Relaxed structures: R-3c Al2O3(01-12) on I4/mmm BaO2(110)

3 cells of Al2O3(01-12) on 4 of BaO2(110), with [01-1-1] along [1-10]; the film is strained by +4.8% and −4.4% in the plane and +0.4% along its normal. The learned potential PET-MAD placed the film on the substrate, for up to three pairs of terminations. DFT then relaxed up to 6 Å on each side of the interface, with the rest of the substrate held and the rest of the film rigid, and the same atoms of each slab alone.

The interface (60 Al, 28 Ba and 146 O atoms), relaxed in r2SCAN+rVV10:
234
Lattice="3.3146 4.2127 0 -10.7085 8.4255 0 0 0 48" pbc="T T F"
O -2.091 1.648 6.684
O 1.078 2.562 6.686
Ba -1.019 4.209 6.677
O -7.446 5.861 6.684
O -3.111 5.861 6.684
O -4.277 6.774 6.686
O 0.058 6.774 6.686
Ba -6.373 8.422 6.677
Ba -2.039 8.422 6.677
O -8.466 10.073 6.684
O -5.296 10.987 6.686
Ba -7.393 12.635 6.677
O -4.77 3.755 9.288
O -0.436 3.755 9.288
O -1.603 4.671 9.294
O 2.731 4.671 9.294
Ba -3.698 6.315 9.321
Ba 0.637 6.315 9.321
O -10.124 7.967 9.288
O -5.79 7.967 9.288
O -6.957 8.884 9.294
O -2.623 8.884 9.294
Ba -9.052 10.528 9.321
Ba -4.717 10.528 9.321
Ba 0 0 12.005
O -2.092 1.646 12.005
O -3.263 2.567 12.005
O 1.072 2.567 12.005
Ba -5.354 4.213 12.005
Ba -1.02 4.213 12.005
O -7.446 5.858 12.005
O -3.111 5.859 12.005
O -8.617 6.78 12.005
O -4.282 6.78 12.005
Ba -6.374 8.425 12.005
O -8.466 10.071 12.005
O -0.585 0.461 14.685
Ba -2.677 2.106 14.685
Ba 1.657 2.106 14.685
O -4.769 3.752 14.685
O -0.434 3.752 14.685
O -5.94 4.673 14.685
O -1.605 4.673 14.685
Ba -8.031 6.319 14.685
Ba -3.697 6.319 14.685
O -10.123 7.965 14.685
O -5.789 7.965 14.685
O -6.96 8.886 14.685
Ba 0 0 17.365
O -2.092 1.646 17.365
O -3.263 2.567 17.365
O 1.072 2.567 17.365
Ba -5.354 4.213 17.365
Ba -1.02 4.213 17.365
O -7.446 5.858 17.365
O -3.111 5.859 17.365
O -8.617 6.78 17.365
O -4.282 6.78 17.365
Ba -6.374 8.425 17.365
O -8.466 10.071 17.365
O -0.503 3.779 20.043
Ba -8.005 6.334 20.038
Ba -3.713 6.317 19.987
Ba 0.627 6.301 20.014
O -1.443 7.939 20.01
O -2.609 8.852 20.034
O -0.59 0.483 20.108
O -5.742 7.958 20.095
O -6.905 8.873 20.054
Ba -9.023 10.528 20.105
O -1.653 4.697 20.226
O -10.135 7.992 20.183
O 1.017 2.629 22.521
O -3.362 6 22.577
O -7.667 6.147 22.593
O 0.904 6.088 22.719
O -8.529 10.145 22.719
Ba -0.258 0.245 22.844
Ba -1.987 8.383 22.787
Ba -1.235 4.316 22.927
Ba -6.315 8.497 22.873
O -4.347 6.54 23.553
O -0.174 6.579 23.605
O -4.038 9.43 23.679
O -3.191 4.59 25.192
O -2.17 7.194 25.195
O -6.954 7.489 25.246
O 1.344 4.256 25.313
Al -3.807 6.278 25.348
O -5.98 10.041 25.34
O 0.245 1.653 25.366
Al -0.414 7.026 25.459
Al -4.158 9.886 25.461
Al -0.211 3.312 25.835
Al -7.466 9.045 25.868
Al 2.985 4.132 25.955
O -5.595 5.57 26.108
O -4.343 7.99 26.122
O -1.982 2.714 26.226
O -0.745 5.101 26.22
O -9.199 8.32 26.401
O -7.978 10.753 26.434
Al -2.534 8.027 26.9
Al -2.441 4.537 26.96
Al 0.964 5.276 27.042
Al -5.895 7.243 26.95
Al 1.152 1.637 27.137
Al -6.064 10.775 27.091
O -4.076 3.493 27.35
O -3.116 6.161 27.35
O -7.642 6.268 27.388
O -0.608 0.685 27.548
O 0.446 3.26 27.511
O -6.654 8.881 27.49
O -1.909 4 28.71
O 0.403 5.578 28.744
O -5.457 6.787 28.707
O -3.125 8.376 28.688
O -9.037 9.585 28.797
O -6.706 11.179 28.77
Al -3.62 3.022 29.072
Al -7.144 5.787 29.081
Al -3.69 6.504 29.054
Al -0.051 0.155 29.19
Al -0.177 3.683 29.152
Al -7.27 9.268 29.157
O -3.995 4.755 29.812
O -1.907 6.521 29.815
O -7.563 7.545 29.831
O -5.469 9.322 29.837
O -0.435 1.94 29.858
O 1.649 3.704 29.854
Al 1.375 1.966 30.536
Al -2.195 4.775 30.536
Al 1.263 5.466 30.537
Al -5.764 7.583 30.536
Al -2.306 8.275 30.537
Al -5.876 11.083 30.537
O -2.776 2.887 30.893
O -0.436 4.456 30.893
O -6.345 5.696 30.893
O -4.006 7.265 30.893
O -9.915 8.504 30.893
O -7.575 10.073 30.893
O 0.786 2.337 32.242
O 1.762 4.981 32.243
O -2.784 5.146 32.242
O -1.807 7.79 32.243
O -6.353 7.954 32.242
O -5.377 10.598 32.243
Al 0.206 0.45 32.599
Al -3.363 3.258 32.599
Al 0.062 3.971 32.599
Al -6.933 6.067 32.599
Al -3.507 6.78 32.599
Al -7.077 9.588 32.599
O -1.555 3.289 33.31
O -0.333 5.737 33.31
O -5.124 6.097 33.31
O -3.903 8.545 33.31
O -8.694 8.906 33.31
O -7.472 11.353 33.31
Al -1.839 1.554 34.02
Al 1.619 2.246 34.021
Al -5.408 4.363 34.02
Al -1.951 5.054 34.021
Al -8.978 7.171 34.02
Al -5.52 7.863 34.021
O -0.08 1.236 34.377
O 0.894 3.88 34.377
O -3.65 4.045 34.377
O -2.675 6.688 34.377
O -7.219 6.853 34.377
O -6.244 9.496 34.377
O -2.428 1.926 35.727
O -1.452 4.569 35.728
O -5.998 4.734 35.727
O -5.021 7.378 35.728
O -9.567 7.543 35.727
O -8.591 10.186 35.728
Al 0.418 0.751 36.084
Al -3.151 3.559 36.084
Al 0.307 4.251 36.084
Al -6.721 6.368 36.084
Al -3.262 7.059 36.084
Al -6.832 9.868 36.084
O 0.023 2.516 36.794
O 2.116 4.281 36.794
O -3.547 5.325 36.794
O -1.454 7.09 36.794
O -7.116 8.133 36.794
O -5.023 9.898 36.794
Al -1.597 1.827 37.503
Al 1.826 2.543 37.503
Al -5.166 4.636 37.503
Al -1.744 5.351 37.503
Al -8.736 7.444 37.503
Al -5.313 8.16 37.503
O -2.313 3.458 37.883
O 0.011 5.042 37.882
O -5.883 6.267 37.883
O -3.558 7.85 37.882
O -9.452 9.075 37.883
O -7.128 10.659 37.882
O -1.083 1.339 39.176
O 1.23 2.931 39.175
O -4.653 4.147 39.176
O -2.339 5.74 39.175
O -8.222 6.956 39.176
O -5.909 8.548 39.175
Al 0.665 0.992 39.61
Al -2.905 3.8 39.61
Al 0.479 4.547 39.609
Al -6.474 6.609 39.61
Al -3.091 7.355 39.609
Al -6.66 10.164 39.609
O -1.122 3.876 40.377
O 0.132 6.299 40.376
O -4.691 6.684 40.377
O -3.438 9.107 40.376
O -8.261 9.493 40.377
O -7.007 11.916 40.376
Al -1.337 1.973 40.918
Al 1.904 2.835 40.918
Al -4.906 4.781 40.918
Al -1.665 5.643 40.918
Al -8.476 7.59 40.918
Al -5.235 8.452 40.918
O 0.374 1.879 41.327
O 1.407 4.475 41.327
O -3.195 4.688 41.327
O -2.163 7.283 41.327
O -6.765 7.496 41.327
O -5.732 10.092 41.327

The strained slab of R-3c Al2O3(01-12) alone (60 Al and 90 O atoms), relaxed in r2SCAN+rVV10:
150
Lattice="3.3146 4.2127 0 -10.7085 8.4255 0 0 0 30.24" pbc="T T F"
O 0.274 1.747 7.108
O 1.307 4.345 7.108
O -3.295 4.556 7.108
O -2.262 7.154 7.108
O -6.865 7.364 7.108
O -5.832 9.961 7.108
Al -0.224 3.386 7.514
Al 3.018 4.247 7.514
Al -3.793 6.195 7.514
Al -0.552 7.055 7.514
Al -7.362 9.003 7.514
Al -4.121 9.864 7.514
O -2.02 2.73 8.062
O -0.767 5.154 8.062
O -5.59 5.539 8.062
O -4.336 7.963 8.062
O -9.159 8.347 8.062
O -7.906 10.771 8.062
Al 1.199 1.671 8.822
Al -2.371 4.48 8.822
Al 1.016 5.225 8.822
Al -5.94 7.289 8.822
Al -2.553 8.034 8.822
Al -6.122 10.842 8.822
O -0.552 0.663 9.256
O 0.449 3.286 9.257
O -4.122 3.472 9.257
O -3.121 6.095 9.257
O -7.691 6.28 9.256
O -6.69 8.903 9.257
O -1.898 3.988 10.546
O 0.427 5.569 10.546
O -5.467 6.796 10.546
O -3.143 8.377 10.546
O -9.037 9.605 10.546
O -6.712 11.185 10.546
Al -0.037 0.178 10.93
Al -3.606 2.986 10.93
Al -0.144 3.674 10.93
Al -7.176 5.795 10.93
Al -3.714 6.482 10.93
Al -7.283 9.291 10.93
O -0.43 1.938 11.644
O 1.659 3.705 11.644
O -3.999 4.747 11.644
O -1.91 6.513 11.644
O -7.569 7.555 11.644
O -5.48 9.322 11.644
Al 1.374 1.965 12.342
Al -2.196 4.774 12.342
Al 1.262 5.465 12.343
Al -5.765 7.582 12.342
Al -2.307 8.274 12.343
Al -5.877 11.082 12.343
O -2.777 2.886 12.699
O -0.437 4.455 12.699
O -6.346 5.695 12.699
O -4.007 7.264 12.699
O -9.916 8.503 12.699
O -7.576 10.072 12.699
O 0.785 2.337 14.048
O 1.761 4.98 14.05
O -2.785 5.145 14.048
O -1.808 7.789 14.05
O -6.354 7.954 14.048
O -5.378 10.597 14.05
Al 0.205 0.449 14.405
Al -3.364 3.257 14.405
Al 0.061 3.97 14.405
Al -6.934 6.066 14.405
Al -3.508 6.779 14.405
Al -7.078 9.587 14.405
O -1.556 3.288 15.116
O -0.334 5.736 15.116
O -5.125 6.096 15.116
O -3.904 8.544 15.116
O -8.695 8.905 15.116
O -7.473 11.352 15.116
Al -1.84 1.553 15.826
Al 1.618 2.245 15.827
Al -5.409 4.362 15.826
Al -1.952 5.053 15.827
Al -8.979 7.17 15.826
Al -5.521 7.862 15.827
O -0.081 1.235 16.183
O 0.894 3.879 16.183
O -3.651 4.044 16.183
O -2.676 6.687 16.183
O -7.22 6.852 16.183
O -6.245 9.496 16.183
O -2.429 1.925 17.533
O -1.452 4.568 17.534
O -5.999 4.733 17.533
O -5.022 7.377 17.534
O -9.568 7.542 17.533
O -8.591 10.185 17.534
Al 0.417 0.75 17.89
Al -3.152 3.558 17.89
Al 0.306 4.25 17.89
Al -6.722 6.367 17.89
Al -3.263 7.058 17.89
Al -6.833 9.867 17.89
O 0.022 2.515 18.6
O 2.115 4.28 18.6
O -3.548 5.324 18.6
O -1.455 7.089 18.6
O -7.117 8.132 18.6
O -5.024 9.897 18.6
Al -1.598 1.827 19.309
Al 1.825 2.542 19.309
Al -5.167 4.635 19.309
Al -1.745 5.351 19.309
Al -8.737 7.443 19.309
Al -5.314 8.159 19.309
O -2.314 3.457 19.689
O 0.01 5.041 19.688
O -5.884 6.266 19.689
O -3.559 7.849 19.688
O -9.453 9.074 19.689
O -7.129 10.658 19.688
O -1.084 1.338 20.982
O 1.23 2.93 20.981
O -4.654 4.146 20.982
O -2.34 5.739 20.981
O -8.223 6.955 20.982
O -5.91 8.547 20.981
Al 0.664 0.991 21.416
Al -2.906 3.799 21.416
Al 0.478 4.546 21.415
Al -6.475 6.608 21.416
Al -3.092 7.354 21.415
Al -6.661 10.163 21.415
O -1.123 3.875 22.183
O 0.131 6.298 22.181
O -4.692 6.683 22.183
O -3.439 9.106 22.181
O -8.262 9.492 22.183
O -7.008 11.915 22.181
Al -1.338 1.972 22.724
Al 1.903 2.834 22.724
Al -4.907 4.78 22.724
Al -1.666 5.642 22.724
Al -8.477 7.589 22.724
Al -5.236 8.451 22.724
O 0.373 1.878 23.133
O 1.406 4.474 23.133
O -3.196 4.687 23.133
O -2.164 7.282 23.133
O -6.766 7.495 23.133
O -5.733 10.091 23.133
